Relaxed structures: Fm-3m Pt(111) on I4/mcm CuAl2(211)

11 cells of Pt(111) on 2 of CuAl2(211), with [1-21] along [1-1-1]; the film is strained by +1.2% and −1.5% in the plane and +0.4% along its normal. The learned potential PET-MAD placed the film on the substrate, for up to three pairs of terminations. DFT then relaxed up to 6 Å on each side of the interface, with the rest of the substrate held and the rest of the film rigid, and the same atoms of each slab alone.

The interface (Al40Cu20Pt66), relaxed in r2SCAN+rVV10:
126
Lattice="4.8661 0 0 2.2102 15.1092 0 0 0 38.4" pbc="T T F"
Cu 1.922 7.14 7.538
Cu 5.46 14.695 7.538
Al 0.813 3.017 7.91
Al 4.351 10.572 7.91
Al 0.782 0.107 7.991
Al 4.32 7.662 7.991
Al 2.969 5.007 8.098
Al 6.507 12.562 8.098
Al 3.222 1.858 8.314
Al 1.894 9.413 8.314
Cu 5.405 5.418 8.541
Cu 4.077 12.973 8.541
Cu 4.194 3.693 9.81
Cu 2.866 11.248 9.81
Al 1.713 7.131 10.033
Al 5.251 14.686 10.033
Al 0.544 1.485 10.333
Al 4.082 9.04 10.333
Al 1.742 4.081 10.452
Al 5.28 11.636 10.452
Al 4.092 6.038 10.706
Al 2.764 13.593 10.706
Cu 2.988 1.936 10.938
Cu 1.66 9.49 10.938
Cu 1.785 0.215 12.123
Cu 5.323 7.77 12.123
Al 4.209 3.683 12.338
Al 2.881 11.238 12.338
Al 1.695 5.612 12.631
Al 5.233 13.166 12.631
Al 4.202 0.647 12.736
Al 2.874 8.201 12.736
Al 5.229 10.157 13.031
Al 1.697 2.574 13.062
Cu 4.121 6.045 13.255
Cu 2.825 13.586 13.269
Cu 2.929 4.326 14.419
Cu 6.435 11.904 14.493
Al 5.262 7.84 14.646
Al 1.874 0.281 14.749
Al 2.684 9.721 14.885
Al 4.207 2.171 15.025
Al 5.347 4.8 15.101
Al 4.014 12.424 15.133
Al 2.748 6.694 15.236
Al 6.49 14.317 15.225
Cu 1.76 2.605 15.594
Cu 5.117 10.219 15.57
Cu 3.89 8.425 16.631
Cu 0.524 0.789 16.974
Al 2.966 4.449 17.016
Cu 5.383 14.443 17.301
Al 5.124 6.279 17.449
Al 1.299 8.88 17.411
Al 3.322 10.633 17.422
Al 5.657 11.915 17.376
Al 0.55 3.322 17.532
Al 3.064 13.439 17.51
Al 2.956 1.776 17.578
Cu 2.653 6.731 17.631
Pt 1.523 4.931 19.229
Pt 3.859 3.557 19.339
Pt 3.956 9.011 19.284
Pt 1.567 10.437 19.317
Pt 3.996 11.829 19.404
Pt 6.368 13.184 19.444
Pt 4.089 0.778 19.469
Pt 1.494 2.172 19.524
Pt 3.907 14.61 19.459
Pt 1.476 7.689 19.585
Pt 3.987 6.279 19.673
Pt 3.095 10.417 21.73
Pt 0.795 0.795 21.83
Pt 3.203 2.171 21.783
Pt 0.717 3.573 21.755
Pt 3.13 4.893 21.804
Pt 3.133 7.694 21.834
Pt 5.525 9.072 21.771
Pt 5.521 11.781 21.768
Pt 3.069 13.156 21.777
Pt 5.474 14.527 21.805
Pt 5.601 6.285 21.854
Pt 2.408 0.786 24.076
Pt 4.806 2.166 24.068
Pt 2.343 3.532 24.056
Pt 4.763 4.906 24.078
Pt 2.323 6.285 24.093
Pt 4.732 7.674 24.083
Pt 2.268 9.048 24.06
Pt 4.678 10.411 24.054
Pt 2.236 11.777 24.052
Pt 4.65 13.148 24.066
Pt 2.203 14.517 24.082
Pt 4.01 0.79 26.322
Pt 1.557 2.164 26.322
Pt 3.969 3.538 26.322
Pt 1.516 4.911 26.322
Pt 3.929 6.285 26.322
Pt 1.476 7.658 26.322
Pt 3.888 9.032 26.322
Pt 6.301 10.405 26.322
Pt 3.848 11.779 26.322
Pt 6.261 13.152 26.322
Pt 3.807 14.526 26.322
Pt 0.761 0.785 28.577
Pt 3.173 2.159 28.577
Pt 0.72 3.532 28.577
Pt 3.133 4.906 28.577
Pt 5.546 6.279 28.577
Pt 3.092 7.653 28.577
Pt 5.505 9.027 28.577
Pt 3.052 10.4 28.577
Pt 5.465 11.774 28.577
Pt 3.011 13.147 28.577
Pt 5.424 14.521 28.577
Pt 2.377 0.784 30.872
Pt 4.79 2.157 30.872
Pt 2.337 3.531 30.872
Pt 4.749 4.904 30.872
Pt 2.296 6.278 30.872
Pt 4.709 7.652 30.872
Pt 2.256 9.025 30.872
Pt 4.668 10.399 30.872
Pt 2.215 11.772 30.872
Pt 4.628 13.146 30.872
Pt 2.175 14.519 30.872

The strained slab of Fm-3m Pt(111) alone (Pt66), relaxed in r2SCAN+rVV10:
66
Lattice="4.8661 0 0 2.2102 15.1092 0 0 0 25.6" pbc="T T F"
Pt 4.031 0.842 7.156
Pt 1.578 2.215 7.156
Pt 3.99 3.589 7.156
Pt 1.538 4.962 7.156
Pt 3.95 6.335 7.156
Pt 1.496 7.71 7.156
Pt 3.91 9.082 7.156
Pt 6.322 10.456 7.156
Pt 3.869 11.83 7.156
Pt 6.282 13.203 7.156
Pt 3.829 14.577 7.156
Pt 0.766 0.815 9.436
Pt 3.179 2.189 9.436
Pt 0.726 3.562 9.436
Pt 3.139 4.936 9.437
Pt 5.552 6.309 9.436
Pt 3.098 7.683 9.436
Pt 5.511 9.056 9.436
Pt 3.058 10.43 9.436
Pt 5.471 11.804 9.436
Pt 3.017 13.177 9.436
Pt 5.43 14.551 9.436
Pt 2.386 0.795 11.684
Pt 4.799 2.169 11.684
Pt 2.346 3.542 11.684
Pt 4.759 4.916 11.684
Pt 2.306 6.29 11.684
Pt 4.718 7.663 11.684
Pt 2.265 9.037 11.684
Pt 4.678 10.41 11.684
Pt 2.225 11.784 11.684
Pt 4.637 13.157 11.684
Pt 2.184 14.531 11.684
Pt 3.998 0.782 13.927
Pt 1.544 2.156 13.927
Pt 3.957 3.529 13.927
Pt 1.504 4.903 13.927
Pt 3.917 6.277 13.927
Pt 1.463 7.65 13.927
Pt 3.876 9.024 13.927
Pt 6.289 10.397 13.927
Pt 3.836 11.771 13.927
Pt 6.248 13.144 13.927
Pt 3.795 14.518 13.927
Pt 0.748 0.777 16.183
Pt 3.161 2.151 16.183
Pt 0.708 3.524 16.183
Pt 3.12 4.898 16.183
Pt 5.533 6.271 16.183
Pt 3.08 7.645 16.183
Pt 5.493 9.018 16.183
Pt 3.039 10.392 16.183
Pt 5.452 11.765 16.183
Pt 2.999 13.139 16.183
Pt 5.412 14.513 16.183
Pt 2.365 0.775 18.478
Pt 4.778 2.149 18.478
Pt 2.324 3.523 18.478
Pt 4.737 4.896 18.478
Pt 2.284 6.27 18.478
Pt 4.697 7.643 18.478
Pt 2.243 9.017 18.478
Pt 4.656 10.39 18.478
Pt 2.203 11.764 18.478
Pt 4.616 13.138 18.478
Pt 2.162 14.511 18.478
